Relaxed structures from a DFT study of Al(CH2CHCH2)I adsorbed on Al/Co-terminated CoAl(110)

They can include metastable forms and reference structures, such as a clean host or a free molecule. Learned potentials proposed many of the starting structures, and made any amorphous part.

A slab (Al33C3Co32H5I), relaxed in rev-vdW-DF2 with the first 32 atoms held:
74
Lattice="9.8332 0 0 -3.2777 9.2708 0 0 0 22.5" pbc="T T F"
Al 0 0 6
Co 2.458 0 6
Al 4.917 0 6
Co 7.375 0 6
Co -0.819 2.318 6
Al 1.639 2.318 6
Co 4.097 2.318 6
Al 6.555 2.318 6
Al -1.639 4.635 6
Co 0.819 4.635 6
Al 3.278 4.635 6
Co 5.736 4.635 6
Co -2.458 6.953 6
Al 0 6.953 6
Co 2.458 6.953 6
Al 4.917 6.953 6
Co 0.819 1.159 8.007
Al 3.278 1.159 8.007
Co 5.736 1.159 8.007
Al 8.194 1.159 8.007
Al 0 3.477 8.007
Co 2.458 3.477 8.007
Al 4.917 3.477 8.007
Co 7.375 3.477 8.007
Co -0.819 5.794 8.007
Al 1.639 5.794 8.007
Co 4.097 5.794 8.007
Al 6.555 5.794 8.007
Al -1.639 8.112 8.007
Co 0.819 8.112 8.007
Al 3.278 8.112 8.007
Co 5.736 8.112 8.007
Al 0.003 0.008 10.003
Al 4.912 0.005 9.999
Al 1.653 2.312 10.033
Co 4.091 2.328 9.992
Al 6.569 2.304 10.034
Co 9.008 2.317 10.007
Al -1.622 4.623 10.006
Co 0.822 4.644 10.015
Al 3.281 4.646 10.021
Co 5.728 4.62 9.981
Co 2.458 6.949 10.014
Co -2.442 6.955 9.989
Al 4.894 6.956 10.025
Co -0.825 9.269 10.001
Co 4.105 9.264 10.005
Al -0.013 6.957 10.05
Co 5.704 1.119 11.935
Al 6.563 5.781 11.873
Co 0.829 8.171 11.948
Co 0.795 1.123 11.954
Al 0.082 3.422 12.024
Al 4.987 3.407 12.035
Co 2.519 3.537 11.993
Co 7.428 3.511 12.028
Al 1.561 5.868 12.045
Co 5.747 8.127 11.972
Al 3.26 1.177 12.133
Co -0.89 5.7 12.122
Co 4.116 5.77 12.086
Al -1.637 8.1 12.124
Al 3.269 8.133 12.133
Al 8.161 1.154 12.15
H 7.48 3.904 13.792
C 7.802 5.016 13.817
Al 5.459 6.94 13.87
C -0.594 5.129 14.023
H -0.065 4.192 14.275
I 3.129 4.614 14.291
H -0.24 5.948 14.659
C 6.857 5.781 14.781
H 7.484 6.445 15.399
H 6.389 5.046 15.457

A slab (Al33C3Co32H5I), relaxed in rev-vdW-DF2 with the first 32 atoms held:
74
Lattice="9.8332 0 0 -3.2777 9.2708 0 0 0 22.5" pbc="T T F"
Al 0 0 6
Co 2.458 0 6
Al 4.917 0 6
Co 7.375 0 6
Co -0.819 2.318 6
Al 1.639 2.318 6
Co 4.097 2.318 6
Al 6.555 2.318 6
Al -1.639 4.635 6
Co 0.819 4.635 6
Al 3.278 4.635 6
Co 5.736 4.635 6
Co -2.458 6.953 6
Al 0 6.953 6
Co 2.458 6.953 6
Al 4.917 6.953 6
Co 0.819 1.159 8.007
Al 3.278 1.159 8.007
Co 5.736 1.159 8.007
Al 8.194 1.159 8.007
Al 0 3.477 8.007
Co 2.458 3.477 8.007
Al 4.917 3.477 8.007
Co 7.375 3.477 8.007
Co -0.819 5.794 8.007
Al 1.639 5.794 8.007
Co 4.097 5.794 8.007
Al 6.555 5.794 8.007
Al -1.639 8.112 8.007
Co 0.819 8.112 8.007
Al 3.278 8.112 8.007
Co 5.736 8.112 8.007
Co 7.35 0.007 10.015
Al 9.821 0.013 10.01
Al 1.641 2.308 9.997
Co 4.113 2.297 10.014
Al 6.543 2.299 10.02
Co 9.003 2.335 9.98
Co 0.814 4.638 10
Al 3.293 4.629 10.007
Co 5.755 4.632 9.98
Al -1.613 4.676 10.02
Al -0.001 6.947 10.035
Co -2.444 6.954 10.006
Co 2.439 6.964 10.001
Al 4.91 6.955 9.999
Co -0.809 9.253 10.006
Al 1.633 9.263 10.091
Co 0.845 1.177 11.925
Co 2.465 3.431 11.918
Co 7.403 3.515 11.884
Co 4.11 5.817 11.927
Co 5.693 8.104 11.922
Al 1.722 5.713 12.033
Al 3.277 1.137 12.114
Co 5.767 1.204 12.097
Al 8.249 1.169 12.092
Al 0.016 3.459 12.088
Al 4.909 3.528 12.091
Al 6.527 5.803 12.08
Co 0.767 7.997 12.072
Al 3.259 8.103 12.13
Al -1.739 8.152 12.065
Co -0.787 5.855 12.178
C -0.411 7.174 13.729
H 0.604 7.747 13.812
Al 7.615 3.838 14.059
C -0.338 5.813 14.234
H -1.185 7.783 14.238
H 0.675 5.425 14.411
I 6.028 1.632 14.769
C -1.356 5.231 15.19
H 7.685 5.965 15.425
H -0.893 4.902 16.133

A slab (Al33C3Co32H5I), relaxed in rev-vdW-DF2 with the first 32 atoms held:
74
Lattice="9.8332 0 0 -3.2777 9.2708 0 0 0 22.5" pbc="T T F"
Al 0 0 6
Co 2.458 0 6
Al 4.917 0 6
Co 7.375 0 6
Co -0.819 2.318 6
Al 1.639 2.318 6
Co 4.097 2.318 6
Al 6.555 2.318 6
Al -1.639 4.635 6
Co 0.819 4.635 6
Al 3.278 4.635 6
Co 5.736 4.635 6
Co -2.458 6.953 6
Al 0 6.953 6
Co 2.458 6.953 6
Al 4.917 6.953 6
Co 0.819 1.159 8.007
Al 3.278 1.159 8.007
Co 5.736 1.159 8.007
Al 8.194 1.159 8.007
Al 0 3.477 8.007
Co 2.458 3.477 8.007
Al 4.917 3.477 8.007
Co 7.375 3.477 8.007
Co -0.819 5.794 8.007
Al 1.639 5.794 8.007
Co 4.097 5.794 8.007
Al 6.555 5.794 8.007
Al -1.639 8.112 8.007
Co 0.819 8.112 8.007
Al 3.278 8.112 8.007
Co 5.736 8.112 8.007
Al 4.912 0.003 10.005
Co 7.384 0.002 10.017
Al 1.654 2.307 10.024
Co 4.104 2.318 9.997
Co 9.003 2.326 10.014
Al -1.63 4.626 10.012
Co 0.813 4.635 10.011
Al 3.266 4.623 10.002
Co 5.727 4.622 9.978
Al 0.01 6.946 10.039
Co 2.46 6.947 9.994
Co -2.444 6.972 9.985
Al 4.906 6.975 10.025
Co -0.822 9.266 9.989
Al 6.551 9.269 10.031
Al 6.556 2.329 10.055
Co 0.819 1.133 11.944
Co 5.714 1.126 11.948
Al 6.549 5.808 11.867
Co 0.839 8.14 11.942
Co 2.48 3.493 11.951
Co -0.857 5.739 12.036
Co 4.081 5.782 11.958
Al 3.27 1.171 12.146
Al 8.156 1.182 12.065
Al 0.071 3.419 12.067
Al 4.936 3.483 12.12
Co 7.421 3.569 12.137
Al 1.646 5.81 12.126
Al -1.579 8.097 12.081
Al 3.255 8.094 12.108
Co 5.777 8.104 12.095
C -1.294 4.372 13.682
H -1.047 5.495 13.815
Al 5.042 6.225 13.958
H -0.486 3.796 14.186
C 7.203 4.03 14.176
H 7.138 3.026 14.61
I 5.766 8.761 14.696
C 6.368 5.045 14.943
H 7.036 5.722 15.506
H 5.764 4.504 15.692

A slab (Al33C3Co32H5I), relaxed in rev-vdW-DF2 with the first 32 atoms held:
74
Lattice="9.8332 0 0 -3.2777 9.2708 0 0 0 22.5" pbc="T T F"
Al 0 0 6
Co 2.458 0 6
Al 4.917 0 6
Co 7.375 0 6
Co -0.819 2.318 6
Al 1.639 2.318 6
Co 4.097 2.318 6
Al 6.555 2.318 6
Al -1.639 4.635 6
Co 0.819 4.635 6
Al 3.278 4.635 6
Co 5.736 4.635 6
Co -2.458 6.953 6
Al 0 6.953 6
Co 2.458 6.953 6
Al 4.917 6.953 6
Co 0.819 1.159 8.007
Al 3.278 1.159 8.007
Co 5.736 1.159 8.007
Al 8.194 1.159 8.007
Al 0 3.477 8.007
Co 2.458 3.477 8.007
Al 4.917 3.477 8.007
Co 7.375 3.477 8.007
Co -0.819 5.794 8.007
Al 1.639 5.794 8.007
Co 4.097 5.794 8.007
Al 6.555 5.794 8.007
Al -1.639 8.112 8.007
Co 0.819 8.112 8.007
Al 3.278 8.112 8.007
Co 5.736 8.112 8.007
Co 7.365 0.003 9.996
Al 9.819 0.011 10.017
Al 1.636 2.317 10.003
Co 4.092 2.309 9.999
Al 6.548 2.322 10.01
Co 9.009 2.325 9.999
Al -1.635 4.64 10.046
Co 0.808 4.635 10.008
Al 3.291 4.625 10.018
Co 5.745 4.638 9.991
Co -2.449 6.948 10
Al 0.013 6.945 10.014
Co 2.459 6.962 10.006
Al 4.919 6.954 9.991
Co -0.803 9.258 10.005
Al 1.634 9.264 10.057
Co 5.735 1.196 11.949
Co 2.435 3.437 11.94
Co 7.347 3.467 11.947
Co 4.143 5.834 11.92
Co 0.809 1.173 11.959
Al 1.738 5.739 12.035
Co -0.76 5.845 12.041
Al -1.657 8.138 12.002
Co 5.718 8.104 11.951
Al 3.265 1.145 12.132
Al 8.18 1.165 12.123
Al 4.891 3.5 12.129
Al 6.568 5.804 12.127
Co 0.767 8.023 12.098
Al 3.271 8.13 12.134
Al -0.019 3.471 12.162
H -0.636 6.109 13.749
C -0.388 7.259 13.728
Al -3.09 9.092 13.928
C 1.024 7.468 14.017
H 1.613 6.573 14.283
C -1.441 8.007 14.557
H 1.285 8.305 14.675
H -1.919 7.275 15.236
H -0.919 8.752 15.184
I 8.759 0.646 15.965

A slab (Al33C3Co32H5I), relaxed in rev-vdW-DF2 with the first 32 atoms held:
74
Lattice="9.8332 0 0 -3.2777 9.2708 0 0 0 22.5" pbc="T T F"
Al 0 0 6
Co 2.458 0 6
Al 4.917 0 6
Co 7.375 0 6
Co -0.819 2.318 6
Al 1.639 2.318 6
Co 4.097 2.318 6
Al 6.555 2.318 6
Al -1.639 4.635 6
Co 0.819 4.635 6
Al 3.278 4.635 6
Co 5.736 4.635 6
Co -2.458 6.953 6
Al 0 6.953 6
Co 2.458 6.953 6
Al 4.917 6.953 6
Co 0.819 1.159 8.007
Al 3.278 1.159 8.007
Co 5.736 1.159 8.007
Al 8.194 1.159 8.007
Al 0 3.477 8.007
Co 2.458 3.477 8.007
Al 4.917 3.477 8.007
Co 7.375 3.477 8.007
Co -0.819 5.794 8.007
Al 1.639 5.794 8.007
Co 4.097 5.794 8.007
Al 6.555 5.794 8.007
Al -1.639 8.112 8.007
Co 0.819 8.112 8.007
Al 3.278 8.112 8.007
Co 5.736 8.112 8.007
Co 2.456 0.02 9.964
Al 4.916 0.02 9.993
Al 9.821 0 10.039
Co -0.816 2.306 10.005
Al 1.635 2.316 10.026
Co 4.086 2.325 9.995
Al 6.547 2.319 9.999
Co 0.809 4.641 10.028
Al 3.282 4.636 10.04
Co 5.729 4.642 9.995
Al 0.014 6.937 10.021
Co 7.374 6.93 9.993
Co 2.469 6.95 9.996
Al 4.913 6.956 10.023
Co 4.109 9.266 10.006
Al -1.622 4.628 10.053
Co 5.725 1.188 11.935
Co 7.337 3.426 11.929
Al -1.565 8.084 11.879
Co 0.853 8.156 11.892
Co 0.814 1.128 12.039
Co 2.433 3.459 11.953
Al 6.614 5.735 12.028
Co 4.136 5.839 12.012
Al 8.171 1.165 12.136
Al -0.026 3.451 12.099
Al 4.897 3.476 12.13
Al 1.657 5.802 12.075
Co 5.737 8.072 12.057
Al 3.218 8.185 12.066
Al 3.272 1.159 12.16
Co -0.792 5.847 12.185
Al -2.768 9.08 13.907
C -0.187 5.658 14.153
C -1.426 6.365 14.228
I 4.737 6.962 14.306
H 7.539 5.73 14.45
H -0.185 4.611 14.481
H 0.706 6.203 14.486
C -1.545 7.745 14.86
H -0.556 8.236 14.893
H -1.874 7.596 15.906

A slab (Al33C3Co32H5I), relaxed in rev-vdW-DF2 with the first 32 atoms held:
74
Lattice="9.8332 0 0 -3.2777 9.2708 0 0 0 22.5" pbc="T T F"
Al 0 0 6
Co 2.458 0 6
Al 4.917 0 6
Co 7.375 0 6
Co -0.819 2.318 6
Al 1.639 2.318 6
Co 4.097 2.318 6
Al 6.555 2.318 6
Al -1.639 4.635 6
Co 0.819 4.635 6
Al 3.278 4.635 6
Co 5.736 4.635 6
Co -2.458 6.953 6
Al 0 6.953 6
Co 2.458 6.953 6
Al 4.917 6.953 6
Co 0.819 1.159 8.007
Al 3.278 1.159 8.007
Co 5.736 1.159 8.007
Al 8.194 1.159 8.007
Al 0 3.477 8.007
Co 2.458 3.477 8.007
Al 4.917 3.477 8.007
Co 7.375 3.477 8.007
Co -0.819 5.794 8.007
Al 1.639 5.794 8.007
Co 4.097 5.794 8.007
Al 6.555 5.794 8.007
Al -1.639 8.112 8.007
Co 0.819 8.112 8.007
Al 3.278 8.112 8.007
Co 5.736 8.112 8.007
Co 2.449 0.012 9.996
Co -0.806 2.315 9.996
Al 1.649 2.332 10.046
Co 4.091 2.325 10.009
Al 6.569 2.311 10.005
Co 0.828 4.633 10.008
Al 3.27 4.625 10.045
Co 5.719 4.64 9.998
Al 8.185 4.64 10.003
Co 2.47 6.938 9.999
Al 4.914 6.949 10.041
Al -0.009 6.965 10.004
Co 7.367 6.959 9.998
Al 1.647 9.264 10.004
Co 4.105 9.265 9.999
Al 6.551 9.264 10.009
Co 5.766 1.137 11.93
Co 7.371 3.484 11.919
Co -0.844 5.816 11.923
Co 0.831 8.111 11.919
Co 0.818 1.153 11.962
Co 4.066 5.748 12.012
Co 5.753 8.132 11.954
Al 3.329 1.118 12.07
Al 4.985 3.417 12.073
Al -0.051 3.507 12.076
Co 2.452 3.473 12.147
Al 1.563 5.839 12.077
Al 6.553 5.794 12.112
Al 3.279 8.106 12.12
Al 8.212 1.181 12.153
Al -1.618 8.132 12.158
Al 1.438 2.013 13.947
I 3.38 4.746 14.293
H 7.91 3.932 15.424
H 8.137 2.086 15.468
C 8.582 3.082 15.547
C 0.059 3.255 15.809
C 1.074 2.173 15.895
H 0.44 4.282 15.87
H 0.652 1.214 16.23
H 1.951 2.432 16.501
